Relaxed surfaces of Co2SbGe3O12 (P21)

Miller indices refer to the conventional cell with roughly a = 4.8 Å, b = 13.1 Å, c = 5.3 Å, beta = 90.2°. A slab's termination, or an adsorbate's site, needn't be the most stable one. Unless it was free, the lattice is the bulk crystal's, which may come from another functional.

A (10-1) slab with H added as an adsorbate (16 Co, 24 Ge, 1 H, 96 O and 8 Sb atoms, net moment 17 μB), relaxed in r2SCAN+U with the first 39 atoms held:
145
Lattice="7.2258 0 0 0 12.9692 0 0 0 30.216" pbc="T T F"
O 3.82 1.015 5.923
O 1.181 11.826 6.216
Co 2.487 0.028 6.299
O 6.424 1.529 6.665
O 6.24 10.14 6.682
O 3.472 3.251 7.173
Ge 4.779 2.06 7.274
O 3.449 11.782 7.428
O 1.7 5.49 7.539
Ge 4.944 10.917 7.641
O 1.796 0.992 7.683
O 1.935 9.348 7.676
Sb 0.564 10.765 7.775
Ge 0.252 2.019 8.04
Co 0.398 6.501 8.109
O 6.063 3.258 8.247
O 6.306 7.587 8.163
O 6.166 12.014 8.291
O 4.51 5.337 8.605
O 4.454 9.494 8.604
O 4.433 1.004 8.669
Sb 2.865 4.345 8.706
Co 2.87 0.008 8.989
O 1.327 3.148 9.056
Ge 2.775 8.698 9.152
O 1.386 11.784 9.251
O 1.408 7.504 9.356
O 7.145 5.466 9.529
O 7.075 9.816 9.493
O 7.141 1.154 9.572
Ge 5.617 4.354 9.656
Ge 5.702 8.485 9.684
Co 5.63 0.051 9.804
O 4.04 7.612 9.936
O 4.111 11.926 9.955
O 4.037 3.296 10.052
O 2.41 5.478 10.434
O 2.427 1.17 10.453
O 2.404 9.825 10.495
Co 0.929 6.469 10.791
Ge 0.84 2.091 10.866
Ge 0.719 10.888 10.862
O 6.622 3.316 10.98
O 6.619 7.59 11.023
O 6.508 11.954 11.093
O 5.155 5.344 11.219
O 5.103 1.015 11.304
O 5.166 9.541 11.274
Ge 3.657 2.1 11.459
Co 3.636 6.481 11.509
Sb 3.712 10.874 11.539
O 2.057 3.173 11.822
O 2.106 7.5 11.829
O 1.992 11.865 11.863
O 0.436 1.057 12.303
O 0.534 5.349 12.253
O 0.464 9.642 12.264
Co 6.098 0.052 12.587
Sb 6.045 4.336 12.619
Ge 6.105 8.574 12.617
O 4.531 3.101 12.83
O 4.599 7.487 12.837
O 4.572 11.871 12.941
O 3.24 5.468 13.047
O 3.103 1.151 13.104
O 3.128 9.8 13.137
Ge 1.78 4.363 13.237
Ge 1.691 8.542 13.285
Co 1.63 0.063 13.377
O 0.082 7.641 13.63
O 0.107 12.02 13.61
O 0.113 3.321 13.708
O 5.657 9.81 14.002
O 5.68 1.166 14.092
O 5.663 5.535 14.112
Co 4.136 6.545 14.349
Ge 4.072 2.062 14.428
Ge 3.983 10.87 14.476
O 2.632 3.317 14.581
O 2.651 7.636 14.608
O 2.517 11.956 14.671
O 1.188 5.382 14.779
O 1.169 1.004 14.885
O 1.215 9.57 14.894
Ge 6.884 2.078 15.112
Co 6.891 6.529 15.142
Sb 6.941 10.832 15.093
O 5.341 7.543 15.417
O 5.307 3.163 15.465
O 5.238 11.837 15.463
O 3.665 1.012 15.885
O 3.776 5.379 15.876
O 3.709 9.702 15.864
Sb 2.047 4.395 16.187
Ge 2.122 8.626 16.239
Co 2.129 12.964 16.212
O 0.6 3.055 16.437
O 0.667 7.466 16.459
O 0.608 11.813 16.502
O 6.389 1.099 16.699
O 6.473 5.467 16.657
O 6.376 9.767 16.718
Ge 4.929 8.607 16.847
Ge 5.034 4.365 16.888
Co 4.839 12.947 16.932
O 3.357 3.322 17.217
O 3.366 7.72 17.169
O 3.333 11.96 17.299
O 1.695 9.773 17.68
O 1.736 1.128 17.783
O 1.621 5.411 17.782
Ge 0.081 2.023 18.023
Co 0.139 6.5 17.954
Ge 0.082 10.832 18.057
O 5.93 3.273 18.244
O 5.858 7.605 18.187
O 5.803 11.913 18.182
O 4.382 1.02 18.372
O 4.402 5.215 18.489
Ge 2.996 2.201 18.569
O 4.418 9.6 18.646
Co 3.032 6.619 18.702
Sb 2.871 10.814 19.012
O 1.33 3.033 19.12
O 1.273 7.424 19.096
O 1.198 11.821 19.118
H 0.405 0.263 19.53
O 6.88 5.462 19.473
O 6.885 9.74 19.471
O 6.91 0.961 19.551
Ge 5.489 8.507 19.741
Co 5.251 12.93 19.667
Sb 5.184 4.219 19.971
O 3.828 2.801 20.051
O 3.995 7.565 20.194
Ge 0.804 4.329 20.258
O 3.936 11.907 20.255
Ge 0.947 8.521 20.475
O 2.23 9.725 20.523
O 6.656 3.511 21.039
O 2.141 4.904 21.127
O 6.557 8.048 21.114
O 4.602 5.348 21.44
Co 3.185 6.415 21.376
O 1.905 7.481 21.767

A (10-1) slab with H added as an adsorbate (16 Co, 24 Ge, 1 H, 96 O and 8 Sb atoms, net moment 13 μB), relaxed in r2SCAN+U with the first 39 atoms held:
145
Lattice="7.2258 0 0 0 12.9692 0 0 0 30.216" pbc="T T F"
O 3.82 1.015 5.923
O 1.181 11.826 6.216
Co 2.487 0.028 6.299
O 6.424 1.529 6.665
O 6.24 10.14 6.682
O 3.472 3.251 7.173
Ge 4.779 2.06 7.274
O 3.449 11.782 7.428
O 1.7 5.49 7.539
Ge 4.944 10.917 7.641
O 1.796 0.992 7.683
O 1.935 9.348 7.676
Sb 0.564 10.765 7.775
Ge 0.252 2.019 8.04
Co 0.398 6.501 8.109
O 6.063 3.258 8.247
O 6.306 7.587 8.163
O 6.166 12.014 8.291
O 4.51 5.337 8.605
O 4.454 9.494 8.604
O 4.433 1.004 8.669
Sb 2.865 4.345 8.706
Co 2.87 0.008 8.989
O 1.327 3.148 9.056
Ge 2.775 8.698 9.152
O 1.386 11.784 9.251
O 1.408 7.504 9.356
O 7.145 5.466 9.529
O 7.075 9.816 9.493
O 7.141 1.154 9.572
Ge 5.617 4.354 9.656
Ge 5.702 8.485 9.684
Co 5.63 0.051 9.804
O 4.04 7.612 9.936
O 4.111 11.926 9.955
O 4.037 3.296 10.052
O 2.41 5.478 10.434
O 2.427 1.17 10.453
O 2.404 9.825 10.495
Co 0.929 6.471 10.792
Ge 0.839 2.087 10.868
Ge 0.718 10.887 10.863
O 6.622 3.313 10.98
O 6.619 7.592 11.022
O 6.508 11.954 11.093
O 5.154 5.343 11.215
O 5.103 1.011 11.306
O 5.165 9.544 11.273
Ge 3.658 2.098 11.457
Co 3.635 6.483 11.505
Sb 3.712 10.876 11.543
O 2.057 3.17 11.821
O 2.105 7.503 11.834
O 1.992 11.863 11.867
O 0.533 5.348 12.249
O 0.437 1.053 12.306
O 0.46 9.647 12.265
Co 6.097 0.046 12.59
Sb 6.044 4.335 12.616
Ge 6.102 8.576 12.612
O 4.532 3.097 12.827
O 4.596 7.491 12.826
O 4.572 11.865 12.949
O 3.239 5.466 13.037
O 3.104 1.146 13.106
O 3.13 9.796 13.145
Ge 1.781 4.364 13.229
Ge 1.688 8.545 13.298
Co 1.631 0.059 13.383
O 0.079 7.648 13.625
O 0.104 12.018 13.618
O 0.115 3.319 13.703
O 5.645 9.803 14.014
O 5.683 1.16 14.096
O 5.658 5.535 14.097
Co 4.13 6.546 14.334
Ge 4.076 2.06 14.425
Ge 3.978 10.849 14.491
O 2.636 3.315 14.577
O 2.661 7.632 14.615
O 2.522 11.952 14.683
O 1.19 5.384 14.768
O 1.172 1.007 14.888
O 1.229 9.584 14.895
Ge 6.889 2.085 15.106
Co 6.888 6.533 15.127
Sb 6.94 10.822 15.099
O 5.319 7.535 15.412
O 5.31 3.164 15.457
O 5.224 11.826 15.475
O 3.667 1.016 15.89
O 3.778 5.386 15.853
O 3.692 9.656 15.902
Co 2.13 0 16.218
Sb 2.061 4.404 16.172
Ge 2.092 8.597 16.273
O 0.61 3.069 16.439
O 0.656 7.5 16.414
O 0.599 11.828 16.502
O 6.481 5.469 16.629
O 6.391 1.115 16.701
O 6.355 9.781 16.723
Ge 4.91 8.569 16.847
Ge 5.05 4.4 16.858
Co 4.837 12.951 16.935
O 3.379 3.349 17.215
O 3.32 7.661 17.271
O 3.329 11.97 17.311
O 1.693 9.803 17.686
O 1.75 1.14 17.783
O 1.652 5.45 17.757
Co 0.127 6.54 17.915
Ge 0.085 2.032 18.012
Ge 0.08 10.842 18.047
O 5.831 7.64 18.15
O 5.934 3.32 18.249
O 5.8 11.925 18.19
O 4.394 1.041 18.376
O 4.382 5.297 18.472
Ge 3.022 2.224 18.558
Co 2.886 6.493 18.735
O 4.396 9.633 18.677
O 1.317 7.491 19.047
Sb 2.855 10.84 19.034
O 1.341 3.038 19.091
O 1.179 11.841 19.13
O 6.827 5.536 19.433
H 0.406 0.291 19.536
O 6.892 9.742 19.467
O 6.912 0.99 19.552
Ge 5.479 8.514 19.677
Co 5.255 12.943 19.671
Sb 5.208 4.298 19.958
O 3.946 7.478 20.041
O 3.853 2.864 20.051
Ge 0.829 4.435 20.071
O 2.322 5.302 20.287
O 3.922 11.947 20.268
Ge 0.947 8.537 20.443
O 2.227 9.743 20.553
O 6.764 3.652 21.032
O 6.533 8.011 21.053
Co 3.266 6.518 21.429
O 4.584 5.354 21.515
O 1.92 7.487 21.798

A (10-1) slab with H added as an adsorbate (16 Co, 24 Ge, 1 H, 96 O and 8 Sb atoms, net moment 13 μB), relaxed in r2SCAN+U with the first 39 atoms held:
145
Lattice="7.2258 0 0 0 12.9692 0 0 0 30.216" pbc="T T F"
O 3.82 1.015 5.923
O 1.181 11.826 6.216
Co 2.487 0.028 6.299
O 6.424 1.529 6.665
O 6.24 10.14 6.682
O 3.472 3.251 7.173
Ge 4.779 2.06 7.274
O 3.449 11.782 7.428
O 1.7 5.49 7.539
Ge 4.944 10.917 7.641
O 1.796 0.992 7.683
O 1.935 9.348 7.676
Sb 0.564 10.765 7.775
Ge 0.252 2.019 8.04
Co 0.398 6.501 8.109
O 6.063 3.258 8.247
O 6.306 7.587 8.163
O 6.166 12.014 8.291
O 4.51 5.337 8.605
O 4.454 9.494 8.604
O 4.433 1.004 8.669
Sb 2.865 4.345 8.706
Co 2.87 0.008 8.989
O 1.327 3.148 9.056
Ge 2.775 8.698 9.152
O 1.386 11.784 9.251
O 1.408 7.504 9.356
O 7.145 5.466 9.529
O 7.075 9.816 9.493
O 7.141 1.154 9.572
Ge 5.617 4.354 9.656
Ge 5.702 8.485 9.684
Co 5.63 0.051 9.804
O 4.04 7.612 9.936
O 4.111 11.926 9.955
O 4.037 3.296 10.052
O 2.41 5.478 10.434
O 2.427 1.17 10.453
O 2.404 9.825 10.495
Co 0.929 6.469 10.793
Ge 0.841 2.089 10.865
Ge 0.719 10.89 10.861
O 6.623 3.312 10.98
O 6.619 7.59 11.021
O 6.509 11.956 11.092
O 5.156 5.34 11.218
O 5.103 1.014 11.305
O 5.165 9.542 11.271
Ge 3.657 2.099 11.46
Co 3.635 6.481 11.505
Sb 3.712 10.876 11.543
O 2.056 3.171 11.823
O 2.106 7.502 11.832
O 1.992 11.866 11.864
O 0.435 1.061 12.309
O 0.532 5.346 12.253
O 0.462 9.648 12.262
Co 6.097 0.054 12.59
Sb 6.043 4.327 12.619
Ge 6.104 8.573 12.609
O 4.528 3.097 12.832
O 4.596 7.486 12.825
O 4.573 11.867 12.942
O 3.238 5.466 13.039
O 3.102 1.149 13.103
O 3.131 9.799 13.147
Ge 1.778 4.362 13.234
Ge 1.689 8.549 13.289
Co 1.632 0.067 13.377
O 0.083 7.646 13.62
O 0.11 12.025 13.608
O 0.113 3.322 13.718
O 5.647 9.79 14
O 5.681 1.169 14.104
O 5.657 5.533 14.099
Co 4.132 6.542 14.331
Ge 4.067 2.052 14.439
Ge 3.984 10.859 14.494
O 2.633 3.321 14.581
O 2.658 7.632 14.609
O 2.523 11.955 14.68
O 1.191 5.388 14.777
O 1.17 1.007 14.887
O 1.224 9.589 14.892
Ge 6.883 2.082 15.129
Co 6.892 6.533 15.125
Sb 6.928 10.83 15.075
O 5.325 7.534 15.407
O 5.303 3.173 15.468
O 5.233 11.813 15.452
O 3.644 1.022 15.888
O 3.772 5.388 15.863
O 3.695 9.643 15.9
Sb 2.057 4.401 16.18
Ge 2.101 8.589 16.247
Co 2.123 12.966 16.209
O 0.664 7.499 16.411
O 0.628 3.062 16.468
O 0.598 11.814 16.504
O 6.485 5.474 16.631
O 6.405 1.137 16.706
O 6.359 9.775 16.713
Ge 4.913 8.558 16.842
Co 4.839 0 16.931
Ge 5.045 4.412 16.856
O 3.353 3.345 17.241
O 3.322 7.662 17.271
O 3.311 11.935 17.31
O 1.695 9.798 17.691
O 1.658 5.449 17.775
O 1.701 1.087 17.871
Co 0.14 6.543 17.914
Ge 0.025 2.049 18.036
Ge 0.07 10.799 18.007
O 5.861 7.642 18.143
O 5.906 3.368 18.245
O 5.844 11.95 18.183
O 4.332 1.046 18.39
O 4.374 5.321 18.474
Ge 3.007 2.246 18.605
O 4.471 9.613 18.631
Co 2.892 6.505 18.734
H 1.366 12.786 18.725
Sb 2.961 10.824 18.934
O 1.333 7.505 19.048
O 1.312 3.03 19.128
O 1.225 11.874 19.125
O 6.827 5.556 19.437
O 6.935 9.776 19.469
Co 5.341 0.044 19.596
O 6.689 1.116 19.554
Ge 5.529 8.501 19.674
Sb 5.201 4.322 19.961
O 3.976 7.508 20.036
O 3.821 2.927 20.084
Ge 0.825 4.458 20.086
O 4.041 11.971 20.159
O 2.311 5.343 20.307
Ge 1.006 8.576 20.428
O 2.278 9.815 20.48
O 6.588 8.046 21.05
O 6.752 3.693 21.053
Co 3.278 6.557 21.427
O 4.585 5.394 21.52
O 1.96 7.577 21.792

A (10-1) slab with H added as an adsorbate (16 Co, 24 Ge, 1 H, 96 O and 8 Sb atoms, net moment 15 μB), relaxed in r2SCAN+U with the first 39 atoms held:
145
Lattice="7.2258 0 0 0 12.9692 0 0 0 30.216" pbc="T T F"
O 3.82 1.015 5.923
O 1.181 11.826 6.216
Co 2.487 0.028 6.299
O 6.424 1.529 6.665
O 6.24 10.14 6.682
O 3.472 3.251 7.173
Ge 4.779 2.06 7.274
O 3.449 11.782 7.428
O 1.7 5.49 7.539
Ge 4.944 10.917 7.641
O 1.796 0.992 7.683
O 1.935 9.348 7.676
Sb 0.564 10.765 7.775
Ge 0.252 2.019 8.04
Co 0.398 6.501 8.109
O 6.063 3.258 8.247
O 6.306 7.587 8.163
O 6.166 12.014 8.291
O 4.51 5.337 8.605
O 4.454 9.494 8.604
O 4.433 1.004 8.669
Sb 2.865 4.345 8.706
Co 2.87 0.008 8.989
O 1.327 3.148 9.056
Ge 2.775 8.698 9.152
O 1.386 11.784 9.251
O 1.408 7.504 9.356
O 7.145 5.466 9.529
O 7.075 9.816 9.493
O 7.141 1.154 9.572
Ge 5.617 4.354 9.656
Ge 5.702 8.485 9.684
Co 5.63 0.051 9.804
O 4.04 7.612 9.936
O 4.111 11.926 9.955
O 4.037 3.296 10.052
O 2.41 5.478 10.434
O 2.427 1.17 10.453
O 2.404 9.825 10.495
Co 0.929 6.47 10.792
Ge 0.842 2.089 10.864
Ge 0.719 10.891 10.862
O 6.624 3.313 10.979
O 6.618 7.59 11.021
O 6.509 11.956 11.092
O 5.155 5.341 11.219
O 5.104 1.016 11.305
O 5.164 9.541 11.271
Ge 3.657 2.098 11.462
Co 3.635 6.481 11.507
Sb 3.711 10.876 11.541
O 2.056 3.173 11.821
O 2.107 7.501 11.833
O 1.992 11.866 11.863
O 0.435 1.064 12.308
O 0.531 5.348 12.251
O 0.464 9.645 12.262
Co 6.099 0.057 12.59
Sb 6.044 4.326 12.618
Ge 6.103 8.576 12.611
O 4.529 3.099 12.834
O 4.596 7.484 12.831
O 4.573 11.87 12.938
O 3.237 5.466 13.042
O 3.104 1.151 13.104
O 3.131 9.799 13.145
Ge 1.775 4.362 13.229
Ge 1.69 8.548 13.289
Co 1.631 0.07 13.378
O 0.081 7.64 13.62
O 0.112 12.024 13.606
O 0.115 3.327 13.717
O 5.654 9.794 13.995
O 5.683 1.175 14.105
O 5.66 5.533 14.103
Co 4.135 6.54 14.338
Ge 4.069 2.052 14.443
Ge 3.988 10.869 14.486
O 2.632 3.321 14.573
O 2.652 7.627 14.615
O 2.519 11.953 14.677
O 1.189 5.393 14.779
O 1.167 1.008 14.887
O 1.219 9.572 14.894
Ge 6.882 2.086 15.138
Co 6.887 6.534 15.122
Sb 6.933 10.834 15.078
O 5.329 7.534 15.408
O 5.237 11.814 15.446
O 5.305 3.183 15.478
O 3.641 1.025 15.886
O 3.778 5.383 15.869
O 3.704 9.648 15.879
Sb 2.062 4.392 16.169
Ge 2.133 8.609 16.242
Co 2.121 12.963 16.211
O 0.671 7.487 16.421
O 0.626 3.073 16.463
O 0.598 11.807 16.509
O 6.492 5.488 16.643
O 6.407 1.143 16.709
O 6.374 9.757 16.697
Ge 4.915 8.579 16.847
Co 4.839 -0.001 16.927
Ge 5.038 4.401 16.898
O 3.349 3.35 17.248
O 3.339 7.656 17.255
O 3.311 11.93 17.299
O 1.694 9.785 17.663
O 1.658 5.479 17.754
O 1.698 1.081 17.864
Co 0.162 6.564 17.903
Ge 0.021 2.051 18.049
Ge 0.061 10.78 18.026
O 5.911 7.627 18.124
O 5.848 11.953 18.17
O 5.906 3.373 18.26
O 4.334 1.037 18.382
O 4.391 5.32 18.485
Ge 3.005 2.232 18.607
O 4.493 9.601 18.559
Co 2.918 6.52 18.749
H 1.362 12.765 18.711
Sb 2.966 10.793 18.914
O 1.337 7.519 19.026
O 1.317 3.041 19.092
O 1.231 11.854 19.112
O 6.863 5.574 19.381
O 6.913 9.763 19.47
Co 5.344 0.029 19.588
O 6.687 1.109 19.558
Ge 5.518 8.474 19.686
Sb 5.171 4.328 20.024
O 4.019 7.494 20.02
O 3.815 2.898 20.08
Ge 0.864 4.478 20.06
O 4.055 11.941 20.136
O 2.336 5.356 20.277
O 2.285 9.792 20.436
Ge 1.035 8.511 20.526
O 6.798 3.715 21.007
O 6.579 8.018 21.046
Co 3.286 6.556 21.529
O 4.612 5.297 21.581
O 1.899 7.616 21.851

A (10-1) slab (16 Co, 24 Ge, 96 O and 8 Sb atoms, net moment 12 μB), relaxed in r2SCAN+U with the first 39 atoms held:
144
Lattice="7.2258 0 0 0 12.9692 0 0 0 30.216" pbc="T T F"
O 3.82 1.015 5.923
O 1.181 11.826 6.216
Co 2.487 0.028 6.299
O 6.424 1.529 6.665
O 6.24 10.14 6.682
O 3.472 3.251 7.173
Ge 4.779 2.06 7.274
O 3.449 11.782 7.428
O 1.7 5.49 7.539
Ge 4.944 10.917 7.641
O 1.796 0.992 7.683
O 1.935 9.348 7.676
Sb 0.564 10.765 7.775
Ge 0.252 2.019 8.04
Co 0.398 6.501 8.109
O 6.063 3.258 8.247
O 6.306 7.587 8.163
O 6.166 12.014 8.291
O 4.51 5.337 8.605
O 4.454 9.494 8.604
O 4.433 1.004 8.669
Sb 2.865 4.345 8.706
Co 2.87 0.008 8.989
O 1.327 3.148 9.056
Ge 2.775 8.698 9.152
O 1.386 11.784 9.251
O 1.408 7.504 9.356
O 7.145 5.466 9.529
O 7.075 9.816 9.493
O 7.141 1.154 9.572
Ge 5.617 4.354 9.656
Ge 5.702 8.485 9.684
Co 5.63 0.051 9.804
O 4.04 7.612 9.936
O 4.111 11.926 9.955
O 4.037 3.296 10.052
O 2.41 5.478 10.434
O 2.427 1.17 10.453
O 2.404 9.825 10.495
Co 0.93 6.47 10.793
Ge 0.839 2.09 10.867
Ge 0.717 10.885 10.862
O 6.621 3.311 10.98
O 6.62 7.59 11.02
O 6.508 11.954 11.094
O 5.155 5.341 11.216
O 5.102 1.01 11.307
O 5.165 9.542 11.273
Ge 3.658 2.1 11.451
Co 3.636 6.482 11.507
Sb 3.714 10.875 11.543
O 2.055 3.17 11.821
O 2.107 7.504 11.835
O 1.991 11.866 11.864
O 0.532 5.346 12.249
O 0.436 1.051 12.307
O 0.464 9.646 12.261
Co 6.096 0.044 12.593
Sb 6.044 4.333 12.618
Ge 6.106 8.569 12.612
O 4.528 3.096 12.821
O 4.597 7.488 12.828
O 4.571 11.864 12.948
O 3.239 5.465 13.038
O 3.099 1.143 13.097
Ge 1.778 4.365 13.233
O 3.129 9.808 13.153
Ge 1.689 8.545 13.3
Co 1.631 0.058 13.373
O 0.085 7.645 13.624
O 0.116 12.017 13.617
O 0.108 3.313 13.708
O 5.659 9.791 14.003
O 5.676 1.162 14.097
O 5.656 5.53 14.099
Co 4.131 6.543 14.339
Ge 4.068 2.069 14.411
Ge 4.015 10.83 14.499
O 2.629 3.308 14.57
O 2.66 7.63 14.614
O 2.538 11.964 14.694
O 1.192 5.378 14.769
O 1.181 0.999 14.886
O 1.236 9.592 14.894
Ge 6.872 2.087 15.129
Co 6.889 6.528 15.128
Sb 6.942 10.821 15.102
O 5.326 7.536 15.417
O 5.249 11.815 15.441
O 5.286 3.155 15.457
O 3.638 0.993 15.873
O 3.77 5.376 15.851
O 3.707 9.638 15.895
Sb 2.053 4.391 16.177
Co 2.144 12.966 16.212
Ge 2.099 8.582 16.272
O 0.606 3.069 16.44
O 0.659 7.49 16.41
O 0.656 11.842 16.493
O 6.478 5.466 16.622
O 6.405 1.114 16.684
O 6.384 9.803 16.739
Ge 5.042 4.403 16.865
Ge 4.918 8.572 16.862
Co 4.846 12.947 16.924
O 3.362 3.329 17.22
O 3.329 7.646 17.266
O 3.317 11.931 17.263
O 1.738 1.113 17.733
O 1.703 9.772 17.669
O 1.652 5.432 17.767
Co 0.133 6.531 17.914
Ge 0.047 1.991 18.022
O 5.851 7.638 18.148
Ge 0.13 10.839 18.085
O 5.915 3.336 18.225
O 5.847 11.936 18.168
O 4.34 1.014 18.377
O 4.379 5.3 18.467
Ge 3.017 2.208 18.578
O 4.431 9.623 18.643
Co 2.89 6.487 18.731
O 1.327 7.481 19.048
Sb 2.89 10.84 18.993
O 1.324 2.972 19.101
O 1.238 11.821 19.122
O 6.834 5.519 19.424
O 6.693 1.091 19.537
O 6.915 9.737 19.484
Co 5.359 0.015 19.591
Ge 5.506 8.502 19.682
Sb 5.208 4.284 19.949
O 3.963 7.476 20.033
O 3.826 2.893 20.058
Ge 0.834 4.413 20.06
O 4.066 11.955 20.167
O 2.319 5.292 20.284
Ge 0.982 8.541 20.442
O 2.29 9.731 20.526
O 6.765 3.644 21.025
O 6.564 7.997 21.051
Co 3.278 6.51 21.419
O 4.594 5.35 21.504
O 1.945 7.498 21.793
